Relaxed structures from a DFT study of these cases:
- perovskite CaTiO3 with 3 Zr for Ti in 8 formula units; one quasi-random cell, stress-free
- perovskite CaZrO3; stress-free

They can include metastable forms, forms that only their symmetry keeps from distorting, and reference structures, such as a clean host or a free molecule. Many lattices were held, and may come from another functional. Learned potentials proposed many of the starting structures, and made any amorphous part.

A crystal, started in the perovskite structure (8 Ca, 24 O, 5 Ti and 3 Zr atoms), relaxed in PBEsol with the lattice free:
40
Lattice="7.7679 -0.0087 -0.1104 -0.0087 7.7481 0.0099 -0.1103 0.0098 7.7717" pbc="T T T"
O 2.299 5.44 0.006
Ca 7.557 7.718 -0.04
Ca 3.7 7.712 0.117
O 0.006 2.438 1.537
O 1.634 7.654 1.472
O 5.177 3.872 1.603
O 0.055 5.349 1.639
Ti 1.952 5.767 1.826
Zr 1.945 1.919 1.935
Zr 5.828 1.937 1.876
Zr 5.808 5.807 1.868
O 6.456 7.742 2.129
O 3.892 1.393 2.298
O 3.8 6.227 2.263
O 2.229 3.924 2.429
Ca 0.184 3.932 3.725
Ca 4.072 3.912 3.792
O 6.165 2.385 3.893
O 6.107 5.435 3.9
O 1.551 6.115 3.943
O 1.533 1.576 3.95
Ca 3.586 7.686 4.073
Ca 7.619 7.696 4.101
O 5.598 0.03 5.299
O 3.846 2.221 5.417
O 3.801 5.543 5.486
O 1.559 3.88 5.612
Ti 5.667 1.856 5.71
Ti 1.898 5.76 5.736
Ti 1.797 1.86 5.843
Ti 5.818 5.732 5.795
O 2.195 7.738 6.058
O -0.031 1.664 6.199
O 5.929 3.917 6.203
O -0.073 6.086 6.187
Ca 3.884 3.852 7.386
Ca 0.145 3.905 7.549
O 5.395 1.548 7.61
O 5.415 6.257 7.63
O 2.271 2.238 7.686

A crystal, started in the perovskite structure (8 Ca, 24 O, 5 Ti and 3 Zr atoms), relaxed in r2SCAN+rVV10 with the lattice free:
40
Lattice="7.7789 -0.0081 -0.1038 -0.0081 7.7601 0.0091 -0.1037 0.0091 7.7839" pbc="T T T"
O 2.305 5.459 0.008
Ca 7.578 7.727 -0.04
Ca 3.708 7.718 0.11
O 0.006 2.437 1.541
O 1.636 7.665 1.483
O 5.189 3.877 1.612
O 0.059 5.361 1.639
Ti 1.956 5.778 1.836
Zr 1.949 1.922 1.938
Zr 5.836 1.939 1.882
Zr 5.82 5.814 1.876
O 6.461 7.753 2.135
O 3.898 1.405 2.31
O 3.808 6.237 2.267
O 2.235 3.932 2.424
Ca 0.184 3.932 3.741
Ca 4.07 3.915 3.806
O 6.179 2.377 3.906
O 6.121 5.444 3.913
O 1.562 6.121 3.95
O 1.534 1.589 3.96
Ca 3.602 7.699 4.084
Ca 7.637 7.71 4.108
O 5.618 0.028 5.32
O 3.857 2.21 5.428
O 3.814 5.561 5.497
O 1.583 3.886 5.621
Ti 5.687 1.863 5.727
Ti 5.823 5.743 5.805
Ti 1.9 5.778 5.75
Ti 1.809 1.872 5.85
O 2.191 7.75 6.067
O -0.024 1.677 6.212
O 5.938 3.921 6.21
O -0.064 6.083 6.193
Ca 3.893 3.862 7.406
O 5.407 1.551 7.624
Ca 0.147 3.909 7.561
O 5.432 6.255 7.644
O 2.279 2.237 7.699

A crystal, started in the perovskite structure (8 Ca, 24 O, 5 Ti and 3 Zr atoms), relaxed in LDA with the lattice free:
40
Lattice="7.6866 -0.0098 -0.1172 -0.0098 7.6626 0.009 -0.1169 0.009 7.7003" pbc="T T T"
Ca 7.465 7.635 -0.053
O 2.285 5.376 -0.004
Ca 3.649 7.623 0.124
O 1.606 7.565 1.436
O 0.001 2.429 1.508
O 5.091 3.827 1.578
O 0.055 5.274 1.614
Ti 1.926 5.706 1.824
Zr 5.747 5.741 1.846
Zr 1.92 1.897 1.914
Zr 5.763 1.914 1.853
O 6.413 7.655 2.106
O 3.758 6.17 2.249
O 3.848 1.354 2.281
O 2.209 3.88 2.42
Ca 0.186 3.89 3.687
Ca 4.035 3.867 3.755
O 1.501 1.546 3.91
O 6.098 2.367 3.852
O 6.055 5.358 3.858
O 1.528 6.05 3.894
Ca 3.538 7.602 4.047
Ca 7.532 7.609 4.071
O 5.539 0.015 5.241
O 3.79 2.19 5.356
O 3.767 5.478 5.423
O 1.541 3.827 5.554
Ti 5.623 1.85 5.66
Ti 1.853 5.721 5.702
Ti 5.722 5.682 5.727
Ti 1.788 1.865 5.777
O 2.169 7.645 6
O -0.046 1.644 6.144
O 5.858 3.859 6.144
O -0.068 6.016 6.134
Ca 3.836 3.813 7.302
O 5.32 1.511 7.533
Ca 0.139 3.866 7.466
O 2.249 2.213 7.611
O 5.347 6.193 7.551
